Relaxed structures: Fm-3m SrTe(100) on P-4m2 CdZnTe2(100) [zincblende (110)]

4 cells of SrTe(100) on 3 of CdZnTe2(100), with [001] along [001]; the film is strained by −0.5% and −4.5% in the plane and +0.9% along its normal. The learned potential PET-MAD placed the film on the substrate, for up to three pairs of terminations. DFT then relaxed up to 6 Å on each side of the interface, with the rest of the substrate held and the rest of the film rigid, and the same atoms of each slab alone.

The interface (15 Cd, 24 Sr, 54 Te and 15 Zn atoms), relaxed in r2SCAN+rVV10:
108
Lattice="0 6.3806 0 -13.2915 0 0 0 0 53.76" pbc="T T F"
Te -8.863 1.645 6.828
Te -4.432 1.645 6.828
Te -0.002 1.645 6.828
Zn -11.079 2.778 7.617
Zn -6.649 2.778 7.617
Zn -2.219 2.778 7.617
Cd -13.29 0.088 9.172
Cd -8.86 0.088 9.172
Cd -4.429 0.088 9.172
Te -11.077 4.718 9.342
Te -6.646 4.718 9.342
Te -2.216 4.718 9.342
Te -8.861 1.727 11.497
Te -4.431 1.727 11.497
Te 0 1.727 11.497
Zn -11.076 3.19 11.497
Zn -6.646 3.19 11.497
Zn -2.215 3.19 11.497
Cd -8.861 0 13.712
Cd -4.431 0 13.712
Cd 0 0 13.712
Te -11.076 4.653 13.712
Te -6.646 4.653 13.712
Te -2.215 4.653 13.712
Te -8.861 1.727 15.928
Te -4.431 1.727 15.928
Te 0 1.727 15.928
Zn -11.076 3.19 15.928
Zn -6.646 3.19 15.928
Zn -2.215 3.19 15.928
Cd -8.861 0 18.143
Cd -4.431 0 18.143
Cd 0 0 18.143
Te -11.076 4.653 18.143
Te -6.646 4.653 18.143
Te -2.215 4.653 18.143
Te -8.861 1.727 20.358
Te -4.431 1.727 20.358
Te 0 1.727 20.358
Zn -11.076 3.19 20.358
Zn -6.646 3.19 20.358
Zn -2.215 3.19 20.358
Te -11.028 4.684 22.522
Te -2.257 4.685 22.522
Cd -13.288 6.326 22.503
Cd -8.805 0.062 22.646
Cd -4.481 0.061 22.646
Te -6.644 4.648 22.569
Te -13.29 1.73 24.675
Zn -11.015 3.163 24.665
Zn -2.273 3.162 24.664
Te -8.821 1.751 24.905
Te -4.467 1.751 24.904
Zn -6.644 3.334 24.88
Cd 0 5.892 26.254
Te -11.09 4.413 26.936
Te -2.201 4.412 26.936
Te -6.644 4.897 26.98
Cd -9.057 6.313 27.062
Cd -4.232 6.313 27.062
Te -9.913 0.085 29.988
Te -3.378 0.085 29.987
Sr -9.972 3.241 30.101
Sr -3.32 3.241 30.101
Te 0 3.049 30.221
Sr -6.645 6.189 30.216
Sr 0 6.249 30.159
Te -6.646 2.981 30.313
Sr -6.647 3.091 33.534
Sr -0.001 3.112 33.495
Te -9.978 3.167 33.465
Te -3.317 3.167 33.465
Te -6.647 6.278 33.532
Te -0.001 6.301 33.462
Sr -9.954 6.356 33.491
Sr -3.34 6.356 33.491
Sr -9.97 3.131 36.844
Te -6.648 3.131 36.844
Sr -3.325 3.131 36.844
Te -0.002 3.131 36.844
Te -9.97 6.321 36.844
Sr -6.648 6.321 36.844
Te -3.325 6.321 36.844
Sr -0.002 6.321 36.844
Te -9.97 3.131 40.212
Sr -6.648 3.131 40.212
Te -3.325 3.131 40.212
Sr -0.002 3.131 40.212
Sr -9.97 6.321 40.212
Te -6.648 6.321 40.212
Sr -3.325 6.321 40.212
Te -0.002 6.321 40.212
Te -13.288 3.136 43.536
Te -6.642 3.136 43.536
Te -9.965 6.327 43.536
Te -3.32 6.327 43.536
Sr -9.964 3.134 43.584
Sr -3.318 3.134 43.584
Sr -13.287 6.324 43.584
Sr -6.641 6.324 43.584
Sr -13.289 3.136 46.811
Sr -6.643 3.136 46.811
Sr -9.966 6.326 46.811
Sr -3.32 6.326 46.811
Te -9.966 3.138 46.953
Te -3.32 3.138 46.953
Te -13.289 6.328 46.953
Te -6.643 6.328 46.953

The strained slab of Fm-3m SrTe(100) alone (24 Sr and 24 Te atoms), relaxed in r2SCAN+rVV10:
48
Lattice="0 6.3806 0 -13.2915 0 0 0 0 30.24" pbc="T T F"
Te -6.646 3.122 6.699
Te 0 3.121 6.696
Te -9.969 6.31 6.699
Te -3.322 6.312 6.699
Sr -9.97 3.119 6.839
Sr -3.322 3.12 6.839
Sr -6.646 6.311 6.836
Sr 0 6.31 6.836
Te -9.97 3.12 10.113
Sr -6.648 3.116 10.061
Te -3.324 3.119 10.113
Sr -0.001 3.117 10.063
Sr -9.969 6.308 10.062
Te -6.646 6.309 10.111
Sr -3.324 6.307 10.062
Te 0 6.309 10.111
Sr -9.973 3.115 13.436
Te -6.65 3.115 13.436
Sr -3.328 3.115 13.436
Te -0.005 3.115 13.436
Te -9.973 6.305 13.436
Sr -6.65 6.305 13.436
Te -3.328 6.305 13.436
Sr -0.005 6.305 13.436
Te -9.973 3.115 16.804
Sr -6.65 3.115 16.804
Te -3.328 3.115 16.804
Sr -0.005 3.115 16.804
Sr -9.973 6.305 16.804
Te -6.65 6.305 16.804
Sr -3.328 6.305 16.804
Te -0.005 6.305 16.804
Te -6.645 3.12 20.127
Te 0.001 3.12 20.127
Te -9.968 6.311 20.127
Te -3.322 6.311 20.127
Sr -9.967 3.118 20.175
Sr -3.321 3.118 20.175
Sr -13.29 6.308 20.175
Sr -6.644 6.308 20.175
Sr -6.646 3.12 23.402
Sr 0 3.12 23.402
Sr -9.969 6.31 23.402
Sr -3.323 6.31 23.402
Te -9.969 3.122 23.544
Te -3.323 3.122 23.544
Te -6.646 6.312 23.544
Te 0 6.312 23.544

The interface (15 Cd, 24 Sr, 54 Te and 15 Zn atoms), relaxed in r2SCAN+rVV10:
108
Lattice="0 6.3806 0 -13.2915 0 0 0 0 53.76" pbc="T T F"
Te -11.08 4.465 6.639
Te -6.65 4.465 6.639
Te -2.219 4.465 6.639
Cd -8.865 5.92 7.358
Cd -4.434 5.92 7.358
Cd -0.004 5.92 7.358
Zn -11.079 3.23 8.944
Zn -6.648 3.23 8.944
Zn -2.218 3.23 8.944
Te -8.864 1.747 9.004
Te -4.434 1.747 9.004
Te -0.003 1.747 9.004
Cd -8.861 0 11.208
Cd -4.431 0 11.208
Cd 0 0 11.208
Te -11.076 4.653 11.208
Te -6.646 4.653 11.208
Te -2.215 4.653 11.208
Te -8.861 1.727 13.423
Te -4.431 1.727 13.423
Te 0 1.727 13.423
Zn -11.076 3.19 13.423
Zn -6.646 3.19 13.423
Zn -2.215 3.19 13.423
Cd -8.861 0 15.638
Cd -4.431 0 15.638
Cd 0 0 15.638
Te -11.076 4.653 15.638
Te -6.646 4.653 15.638
Te -2.215 4.653 15.638
Te -8.861 1.727 17.854
Te -4.431 1.727 17.854
Te 0 1.727 17.854
Zn -11.076 3.19 17.854
Zn -6.646 3.19 17.854
Zn -2.215 3.19 17.854
Cd -8.861 0 20.069
Cd -4.431 0 20.069
Cd 0 0 20.069
Te -11.076 4.653 20.069
Te -6.646 4.653 20.069
Te -2.215 4.653 20.069
Zn -11.064 3.146 22.224
Zn -2.242 3.157 22.239
Te -8.851 1.689 22.322
Te -4.443 1.679 22.343
Te -0.007 1.705 22.291
Zn -6.641 3.184 22.271
Te -11.079 4.62 24.423
Te -2.216 4.665 24.427
Te -6.661 4.723 24.457
Cd -13.276 6.377 24.542
Cd -8.913 0.039 24.635
Cd -4.415 0.039 24.68
Zn -11.1 2.66 26.115
Zn -2.176 2.733 26.154
Zn -6.68 2.845 26.253
Te -0.004 1.494 26.893
Te -8.868 1.616 26.961
Te -4.438 1.71 26.955
Te -10.437 5.907 30.249
Te -7.081 2.802 30.277
Te -3.767 5.883 30.316
Sr -10.42 2.724 30.403
Sr -3.776 2.704 30.416
Te -0.468 2.832 30.399
Sr -7.101 5.982 30.392
Sr -0.455 6.012 30.374
Te -10.415 2.74 33.696
Te -3.785 2.731 33.718
Sr -7.095 2.761 33.673
Sr -0.459 2.769 33.705
Sr -10.432 5.93 33.65
Sr -3.77 5.922 33.667
Te -7.106 5.952 33.685
Te -0.451 5.961 33.701
Sr -10.423 2.751 37.041
Te -7.1 2.751 37.041
Sr -3.778 2.751 37.041
Te -0.455 2.751 37.041
Te -10.423 5.941 37.041
Sr -7.1 5.941 37.041
Te -3.778 5.941 37.041
Sr -0.455 5.941 37.041
Te -10.423 2.751 40.409
Sr -7.1 2.751 40.409
Te -3.778 2.751 40.409
Sr -0.455 2.751 40.409
Sr -10.423 5.941 40.409
Te -7.1 5.941 40.409
Sr -3.778 5.941 40.409
Te -0.455 5.941 40.409
Te -7.095 2.756 43.733
Te -0.449 2.756 43.733
Te -10.418 5.946 43.733
Te -3.772 5.946 43.733
Sr -10.417 2.753 43.78
Sr -3.771 2.753 43.78
Sr -7.094 5.944 43.78
Sr -0.448 5.944 43.78
Sr -7.096 2.756 47.007
Sr -0.45 2.756 47.007
Sr -10.419 5.946 47.007
Sr -3.773 5.946 47.007
Te -10.419 2.758 47.149
Te -3.773 2.758 47.149
Te -7.096 5.948 47.149
Te -0.45 5.948 47.149
